Relaxed surfaces of WTc (P42/mmc)

Miller indices refer to the conventional cell with roughly a = 5.0 Å, c = 5.0 Å. A slab's termination, or an adsorbate's site, needn't be the most stable one. Unless it was free, the lattice is the bulk crystal's, which may come from another functional.

A (100) slab (12 Tc and 12 W atoms), relaxed in r2SCAN with the first 8 atoms held:
24
Lattice="4.9444 0 0 0 4.9693 0 0 0 28.3975" pbc="T T F"
W 2.472 2.485 12.339
Tc 2.472 0 13.573
W 0 1.25 13.573
W 0 3.719 13.573
W 2.472 2.485 14.808
Tc 1.236 0 16.058
Tc 3.708 0 16.058
Tc 0 2.485 16.058
W 2.472 2.485 7.479
Tc 2.472 0 8.505
W 0 1.248 8.678
W 0 3.722 8.678
W 2.472 2.485 9.826
Tc 1.243 0 11.061
Tc 3.701 0 11.061
Tc 0 2.485 11.138
W 2.472 2.485 17.396
Tc 2.472 0 18.492
W 0 1.25 18.514
W 0 3.719 18.514
W 2.472 2.485 19.998
Tc 1.265 0 20.739
Tc 3.68 0 20.739
Tc 0 2.485 20.91

A (110) slab (12 Tc and 12 W atoms), relaxed in r2SCAN with the first 8 atoms held:
24
Lattice="4.9444 0 0 0 7.0277 0 0 0 24.3973" pbc="T T F"
W 2.472 2.641 10.884
W 0 4.387 10.884
Tc 1.236 0 11.757
Tc 3.708 0 11.757
W 0 2.641 12.629
W 2.472 4.387 12.629
Tc 2.472 1.757 13.513
Tc 0 5.271 13.513
W 0 1.219 7.662
W 2.472 5.808 7.662
Tc 1.236 3.514 8.481
Tc 3.708 3.514 8.481
W 2.472 0.934 8.92
W 0 6.094 8.92
Tc 0 1.637 10.083
Tc 2.472 5.39 10.083
W 0 0.845 14.436
W 2.472 6.183 14.436
Tc 1.236 3.514 15.197
Tc 3.708 3.514 15.197
W 2.472 1.03 16.124
W 0 5.997 16.124
Tc 0 1.637 16.778
Tc 2.472 5.391 16.778

A (210) slab (40 Tc and 40 W atoms), relaxed in r2SCAN:
80
Lattice="4.9444 0 0 0 22.2235 0 0 0 25.8517" pbc="T T F"
Tc 0 19.987 7.643
W 0 2.391 8.16
W 0 13.604 8.304
W 2.472 20.59 8.408
Tc 2.472 1.028 8.454
Tc 2.472 12.166 8.47
W 2.472 14.887 8.549
W 2.472 3.67 8.572
W 2.472 9.133 8.595
Tc 1.224 6.554 8.73
Tc 3.72 6.554 8.73
Tc 1.28 17.833 8.751
Tc 3.664 17.833 8.751
W 0 0.028 8.998
W 0 11.202 8.997
Tc 0 4.449 9.507
Tc 0 15.742 9.505
W 0 8.92 9.971
W 0 20.039 10.184
W 2.472 10.638 10.535
Tc 1.237 2.2 10.723
Tc 3.708 2.2 10.723
W 2.472 4.964 10.719
Tc 1.233 13.372 10.704
Tc 3.712 13.372 10.704
W 2.472 21.625 10.653
Tc 2.472 7.829 10.765
W 2.472 16.052 10.76
Tc 2.472 18.901 10.754
W 0 6.716 11.287
W 0 17.815 11.372
Tc 0 11.094 11.722
Tc 0 22.214 11.808
W 0 4.452 12.35
W 0 15.576 12.413
W 2.472 0.6 12.902
Tc 2.472 3.334 12.926
W 2.472 6.067 12.95
Tc 1.235 8.897 12.852
Tc 3.71 8.897 12.852
W 2.472 11.635 12.88
Tc 2.472 14.445 12.926
W 2.472 17.255 12.972
Tc 1.235 19.993 13
Tc 3.71 19.993 13
W 0 13.314 13.439
W 0 2.215 13.501
Tc 0 6.677 14.044
Tc 0 17.796 14.13
W 0 11.075 14.48
W 0 22.175 14.565
W 2.472 1.703 15.133
Tc 1.237 4.467 15.128
Tc 3.708 4.467 15.128
Tc 2.472 9.989 15.098
W 2.472 12.839 15.092
Tc 1.233 15.518 15.148
Tc 3.712 15.518 15.148
Tc 2.472 21.062 15.087
W 2.472 7.265 15.199
W 2.472 18.252 15.317
W 0 8.851 15.667
W 0 19.97 15.881
Tc 0 2.218 16.345
Tc 0 13.149 16.347
W 0 6.639 16.854
W 0 17.688 16.855
Tc 1.224 0.113 17.122
Tc 3.72 0.113 17.122
Tc 1.28 11.058 17.1
Tc 3.664 11.058 17.1
W 2.472 2.997 17.28
W 2.472 14.003 17.303
W 2.472 19.757 17.256
Tc 2.472 5.639 17.398
W 2.472 8.301 17.443
Tc 2.472 16.725 17.382
W 0 15.286 17.548
W 0 4.276 17.692
Tc 0 8.903 18.209

A (001) slab (12 Tc and 12 W atoms), relaxed in r2SCAN with the first 8 atoms held:
24
Lattice="4.9693 0 0 0 4.9693 0 0 0 28.3372" pbc="T T F"
W 2.485 1.25 12.314
Tc 0 2.485 12.314
W 2.485 3.719 12.314
Tc 0 0 13.551
Tc 2.485 0 14.787
W 1.25 2.485 14.787
W 3.719 2.485 14.787
Tc 0 0 16.023
Tc 0 2.485 7.474
W 2.485 1.242 7.563
W 2.485 3.727 7.563
Tc 0 0 8.302
Tc 2.485 0 9.862
W 1.233 2.485 9.873
W 3.736 2.485 9.873
Tc 0 0 10.971
W 2.485 1.245 17.271
Tc 0 2.485 17.27
W 2.485 3.725 17.271
Tc 0 0 18.501
W 1.255 2.485 19.694
W 3.715 2.485 19.694
Tc 2.485 0 19.783
Tc 0 0 20.773

A (211) slab (24 Tc and 24 W atoms), relaxed in r2SCAN:
48
Lattice="7.0101 0 0 0.0352 8.5927 0 0 0 25.8886" pbc="T T F"
Tc 6.532 0.643 7.728
W 4.278 4.628 7.69
W 3.826 8.033 7.882
Tc 1.979 1.421 7.998
W 0.136 3.857 7.991
Tc 1.849 5.886 7.962
Tc 4.621 2.023 8.39
W 5.996 6.395 8.355
Tc 2.63 3.491 9.274
W 0.842 7.758 9.436
W 0.031 2.174 9.849
W 3.469 6.46 9.839
Tc 5.265 4.297 9.955
Tc 5.294 8.541 10
W 2.625 0.673 10.35
Tc 0.891 4.961 10.412
W 4.408 2.131 11.414
Tc 6.145 6.416 11.443
W 0.077 0.739 11.924
Tc 1.803 2.853 11.895
W 3.538 5.001 11.927
Tc 1.805 7.152 11.954
Tc 4.418 7.849 12.446
W 6.172 3.53 12.464
Tc 2.663 0.715 13.443
W 0.908 5.034 13.425
Tc 5.275 1.412 13.934
W 3.542 3.562 13.961
Tc 5.278 5.71 13.993
W 7.003 7.825 13.964
Tc 0.935 2.148 14.445
W 2.673 6.432 14.474
Tc 6.19 3.603 15.477
W 4.456 7.891 15.539
Tc 1.786 0.023 15.889
Tc 1.816 4.267 15.934
W 3.612 2.104 16.05
W 0.039 6.39 16.04
W 6.238 0.806 16.453
Tc 4.45 5.073 16.615
W 1.085 2.169 17.534
Tc 2.459 6.541 17.499
Tc 5.231 2.678 17.927
W 6.945 4.707 17.897
Tc 5.102 7.143 17.89
W 3.255 0.531 18.007
W 2.802 3.936 18.199
Tc 0.549 7.92 18.16

A (221) slab (56 Tc and 56 W atoms), relaxed in r2SCAN:
112
Lattice="11.0672 0 0 -4.4626 13.3281 0 0 0 26.3395" pbc="T T F"
W 6.122 0.669 7.613
Tc 8.718 1.145 7.639
W 0.622 0.485 7.777
Tc 0.664 11.602 8.036
W 3.343 0.444 8.243
Tc 3.048 4.718 8.22
W 7.506 3.694 8.314
Tc -1.246 5.077 8.412
W 5.392 10.541 8.399
Tc -3.179 11.493 8.352
W 0.867 7.286 8.59
Tc 5.375 5.436 8.805
Tc 3.044 12.005 8.768
W 5.068 2.572 8.93
W -0.523 2.502 8.969
Tc 2.171 2.555 8.992
W 2.871 9.201 9.026
W -2.89 8.845 9.1
Tc -0.244 9.451 9.053
Tc 5.371 12.933 9.308
Tc 7.584 6.248 9.506
W 5.522 8.33 9.718
W 7.756 1.705 9.816
W 1.004 5.062 9.774
Tc 3.301 6.74 9.758
W -1.205 11.842 9.942
Tc 5.519 0.066 9.987
Tc 1.071 0.304 10.273
Tc -1.242 6.978 10.254
W 9.381 4.02 10.643
W 3.838 4.009 10.671
W 7.2 10.648 10.665
W 1.597 10.662 10.661
Tc 4.428 10.701 10.731
Tc 6.584 4.022 10.78
Tc 3.278 1.181 11.073
Tc 1.043 7.747 11.064
Tc 9.936 1.431 11.495
W 1.044 3.164 11.464
W 5.47 6.498 11.482
W -1.162 9.823 11.49
W 3.264 13.132 11.537
Tc 7.688 8.133 11.555
Tc 3.264 8.525 11.88
Tc 5.51 1.871 11.963
W 2.713 5.537 12.295
W 8.233 5.538 12.344
Tc -0.067 5.57 12.315
W 6.037 12.23 12.296
Tc -2.263 12.198 12.41
W 0.499 12.175 12.369
Tc 5.49 9.224 12.733
Tc 7.708 2.588 12.815
W 1.126 1.243 13.123
Tc 3.28 2.951 13.17
W 5.434 4.659 13.217
W -1.15 7.949 13.158
Tc 1.049 9.615 13.17
W 3.247 11.281 13.182
Tc 9.92 3.314 13.525
Tc 7.675 10.006 13.607
Tc 4.361 7.032 13.93
Tc 6.627 0.332 14.024
W 3.847 0.365 14.045
W 9.394 0.364 13.995
W 7.127 7 14.044
W 1.598 7.055 13.971
Tc 1.05 4.031 14.376
Tc -1.166 10.705 14.459
Tc 7.691 4.471 14.845
W -1.167 6.098 14.802
W 3.259 9.407 14.85
Tc 5.477 11.097 14.784
W 5.516 2.738 14.875
W -3.372 12.732 14.857
Tc 3.282 4.721 15.267
Tc 1.054 11.483 15.275
Tc -0.024 1.88 15.559
Tc -2.33 8.529 15.608
W 2.722 1.893 15.668
W 8.246 1.882 15.697
W 0.501 8.568 15.678
W 5.965 8.582 15.674
Tc 5.49 5.598 16.067
Tc 3.34 12.253 16.086
Tc 1.041 5.836 16.353
W 3.303 7.388 16.397
W -1.196 4.197 16.523
W 5.556 0.84 16.565
W -3.424 10.901 16.622
Tc -1.204 12.49 16.582
Tc 5.581 12.982 16.834
Tc 7.793 6.297 17.031
W 4.988 10.385 17.24
Tc 4.389 3.347 17.348
Tc 2.341 9.779 17.286
W -0.774 10.029 17.314
W 1.492 3.33 17.41
W 7.083 3.4 17.371
Tc 1.186 0.466 17.535
Tc -0.946 7.225 17.571
W 1.231 11.944 17.749
Tc 7.806 0.825 17.927
W 7.773 8.689 17.94
W 10.121 2.208 18.026
Tc 5.277 7.737 17.987
Tc 3.512 1.184 18.119
W 3.217 5.458 18.096
Tc 1.433 7.628 18.303
W 5.938 5.417 18.563
Tc 8.909 4.757 18.7
W 0.438 5.234 18.727

A (111) slab (32 Tc and 32 W atoms), relaxed in r2SCAN:
64
Lattice="7.0101 0 0 0.0352 12.1621 0 0 0 26.1969" pbc="T T F"
Tc 1.807 1.015 7.646
Tc 4.67 1.387 8.337
W 0.03 3.347 8.324
W 4.169 4.261 8.329
W 0.739 10.326 8.327
Tc 1.223 7.534 8.374
W 3.648 9.431 8.375
Tc 1.801 5.121 8.846
Tc 5.406 11.175 8.825
W 0.052 1.077 9.42
Tc 2.657 2.5 9.359
W 6.054 5.599 9.422
W 3.604 7.163 9.447
Tc 6.182 8.427 9.361
W 2.618 11.643 9.425
Tc 5.257 3.053 10.315
Tc 1.785 9.108 10.331
Tc 4.444 9.597 10.927
W 4.376 0.492 10.959
Tc 0.873 3.498 10.956
W 3.532 5.112 10.958
W 0.862 6.532 10.976
W 0.06 11.177 10.95
Tc 1.791 0.996 11.66
Tc 5.288 7.074 11.677
W 6.163 1.506 12.367
W 3.515 3.019 12.375
Tc 6.182 4.562 12.4
W 2.671 7.566 12.38
W 0.03 9.081 12.352
Tc 2.72 10.622 12.386
Tc 1.784 5.048 13.103
Tc 5.332 11.135 13.094
W 3.566 1.001 13.822
W 0.917 2.514 13.83
Tc 4.395 5.56 13.811
W 0.075 7.101 13.845
W 4.444 8.616 13.817
Tc 0.934 11.62 13.797
Tc 5.29 3.024 14.537
Tc 1.828 9.108 14.519
Tc 6.207 0.522 15.241
W 2.705 3.528 15.238
W 0.045 5.005 15.247
W 6.254 9.651 15.221
W 3.584 11.07 15.239
Tc 2.671 6.585 15.269
Tc 1.823 0.967 15.882
Tc 5.331 7.074 15.866
Tc 4.423 1.52 16.838
W 0.018 2.943 16.777
W 4.498 4.539 16.772
Tc 0.934 7.755 16.836
W 3.512 9.02 16.75
W 1.062 10.583 16.775
Tc 1.709 5.007 17.372
Tc 5.315 11.061 17.351
W 3.467 6.751 17.822
Tc 5.893 8.648 17.823
W 0.041 0.673 17.873
Tc 2.41 2.633 17.86
W 6.377 5.856 17.869
W 2.946 11.921 17.868
Tc 5.273 3.006 18.551

A (112) slab (24 Tc and 24 W atoms), relaxed in r2SCAN:
48
Lattice="7.0277 0 0 0 8.5928 0 0 0 25.8672" pbc="T T F"
W 4.055 2.169 7.715
W 6.486 6.466 7.715
Tc 1.61 1.36 7.9
Tc 1.903 5.656 7.9
Tc 6.98 3.297 8.002
Tc 3.562 7.593 8.002
W 5.999 0.735 8.403
W 4.542 5.032 8.403
W 2.648 3.659 9.349
W 0.866 7.955 9.349
Tc 3.527 0.723 9.818
Tc 7.015 5.019 9.818
Tc 5.303 2.868 9.96
Tc 5.239 7.165 9.96
W 0.919 2.134 10.396
W 2.595 6.431 10.396
W 6.164 0.702 11.405
W 4.377 4.998 11.405
Tc 3.503 2.09 11.939
Tc 1.761 4.242 11.923
Tc 0.011 6.386 11.939
Tc 1.753 8.539 11.923
W 6.176 3.555 12.425
W 4.365 7.852 12.425
W 0.851 2.078 13.443
W 2.663 6.374 13.443
Tc 5.267 1.391 13.944
Tc 3.525 3.543 13.928
Tc 5.274 5.687 13.944
Tc 7.017 7.84 13.928
W 2.651 0.635 14.462
W 0.863 4.931 14.462
W 6.109 3.499 15.471
W 4.433 7.795 15.471
Tc 1.725 2.764 15.907
Tc 1.789 7.061 15.907
Tc 0.013 0.614 16.049
Tc 3.501 4.91 16.049
W 4.38 1.974 16.519
W 6.161 6.27 16.519
W 2.486 0.601 17.464
W 1.028 4.898 17.464
Tc 0.048 2.336 17.865
Tc 3.466 6.633 17.865
Tc 5.417 4.273 17.967
Tc 5.124 8.569 17.967
W 2.972 3.464 18.152
W 0.542 7.76 18.152

A (201) slab (40 Tc and 40 W atoms), relaxed in r2SCAN:
80
Lattice="4.9693 0 0 0 22.1345 0 0 0 25.8405" pbc="T T F"
Tc 0 0.954 7.602
Tc 0 18.649 8.308
W 2.485 0.554 8.413
Tc 0 7.525 8.371
W 2.485 6.018 8.49
W 2.485 11.877 8.525
W 2.485 17.213 8.496
Tc 2.485 20.014 8.5
Tc 2.485 8.858 8.559
W 1.252 3.196 8.702
W 3.718 3.196 8.702
W 1.233 14.4 8.677
W 3.736 14.4 8.677
Tc 0 9.878 8.981
Tc 0 20.995 8.996
Tc 0 5.396 9.517
Tc 0 16.535 9.525
Tc 0 12.09 9.834
Tc 0 1.031 10.242
W 2.485 10.482 10.582
Tc 2.485 2.191 10.743
W 2.485 5.002 10.712
W 1.244 7.693 10.728
W 3.725 7.693 10.728
Tc 2.485 13.235 10.732
W 2.485 16.083 10.687
W 1.247 18.79 10.733
W 3.722 18.79 10.733
W 2.485 21.567 10.656
Tc 0 3.263 11.348
Tc 0 14.278 11.288
Tc 0 9.935 11.721
Tc 0 20.999 11.772
Tc 0 16.54 12.332
Tc 0 5.475 12.375
W 2.485 9.39 12.848
Tc 2.485 6.605 12.92
W 1.243 12.129 12.852
W 3.726 12.129 12.852
W 2.485 14.904 12.935
Tc 2.485 17.672 12.92
W 2.485 20.44 12.905
W 1.243 1.08 12.989
W 3.726 1.08 12.989
W 2.485 3.819 12.993
Tc 0 7.735 13.465
Tc 0 18.804 13.508
Tc 0 3.274 14.12
Tc 0 14.345 14.068
Tc 0 9.947 14.493
Tc 0 21.066 14.552
W 1.244 5.516 15.112
W 3.725 5.516 15.112
W 2.485 8.207 15.129
Tc 2.485 11.018 15.098
W 1.247 16.554 15.107
W 3.722 16.554 15.107
Tc 2.485 22.109 15.109
W 2.485 13.777 15.185
W 2.485 19.261 15.153
W 2.485 2.727 15.258
Tc 0 12.178 15.599
Tc 0 1.119 16.007
Tc 0 7.813 16.324
Tc 0 18.809 16.315
Tc 0 14.349 16.844
Tc 0 3.331 16.86
W 1.252 10.014 17.138
W 3.718 10.014 17.138
W 1.233 20.944 17.164
W 3.736 20.944 17.164
W 2.485 1.333 17.315
Tc 2.485 4.352 17.281
Tc 2.485 15.329 17.341
W 2.485 18.131 17.345
W 2.485 7.191 17.35
W 2.485 12.655 17.428
Tc 0 5.685 17.469
Tc 0 16.694 17.533
Tc 0 12.256 18.239

A (102) slab (40 Tc and 40 W atoms), relaxed in r2SCAN:
80
Lattice="4.9693 0 0 0 22.2013 0 0 0 25.8072" pbc="T T F"
Tc 2.485 22.152 7.608
W 2.485 4.662 8.149
W 2.485 15.779 8.174
Tc 0 0.474 8.436
Tc 0 3.143 8.471
Tc 0 14.345 8.501
Tc 0 5.832 8.603
Tc 0 11.414 8.604
Tc 0 16.988 8.607
W 1.239 8.778 8.652
W 3.73 8.778 8.652
W 1.232 19.974 8.665
W 3.738 19.974 8.665
W 2.485 2.284 8.977
W 2.485 13.447 8.972
Tc 2.485 6.713 9.545
Tc 2.485 17.863 9.548
W 2.485 11.112 9.931
W 2.485 0.042 10.153
Tc 0 1.692 10.62
Tc 0 12.776 10.586
W 1.243 4.413 10.698
W 3.726 4.413 10.698
Tc 0 7.173 10.724
Tc 0 9.999 10.731
W 1.243 15.529 10.712
W 3.727 15.529 10.712
Tc 0 18.282 10.722
Tc 0 21.117 10.706
W 2.485 8.924 11.244
W 2.485 20.006 11.305
Tc 2.485 13.278 11.717
Tc 2.485 2.202 11.79
W 2.485 6.645 12.35
W 2.485 17.749 12.367
Tc 0 2.774 12.885
Tc 0 5.528 12.904
Tc 0 8.283 12.922
W 1.252 11.088 12.866
W 3.717 11.088 12.866
Tc 0 13.831 12.861
Tc 0 16.629 12.904
Tc 0 19.427 12.946
W 1.252 22.17 12.941
W 3.717 22.17 12.941
W 2.485 15.509 13.44
W 2.485 4.411 13.457
Tc 2.485 8.854 14.017
Tc 2.485 19.979 14.09
W 2.485 13.251 14.502
W 2.485 2.132 14.563
Tc 0 1.058 15.076
Tc 0 3.883 15.084
W 1.243 6.643 15.109
W 3.726 6.643 15.109
Tc 0 12.14 15.101
Tc 0 14.976 15.085
W 1.243 17.728 15.095
W 3.727 17.728 15.095
Tc 0 9.364 15.187
Tc 0 20.482 15.221
W 2.485 11.015 15.654
W 2.485 22.145 15.876
Tc 2.485 4.343 16.262
Tc 2.485 15.395 16.259
W 2.485 8.773 16.83
W 2.485 19.81 16.835
W 1.232 13.283 17.142
W 3.738 13.283 17.142
W 1.239 2.278 17.155
W 3.73 2.278 17.155
Tc 0 5.224 17.204
Tc 0 16.27 17.2
Tc 0 21.843 17.203
Tc 0 7.913 17.336
Tc 0 18.912 17.307
Tc 0 10.582 17.371
W 2.485 17.478 17.633
W 2.485 6.394 17.658
Tc 2.485 11.106 18.199
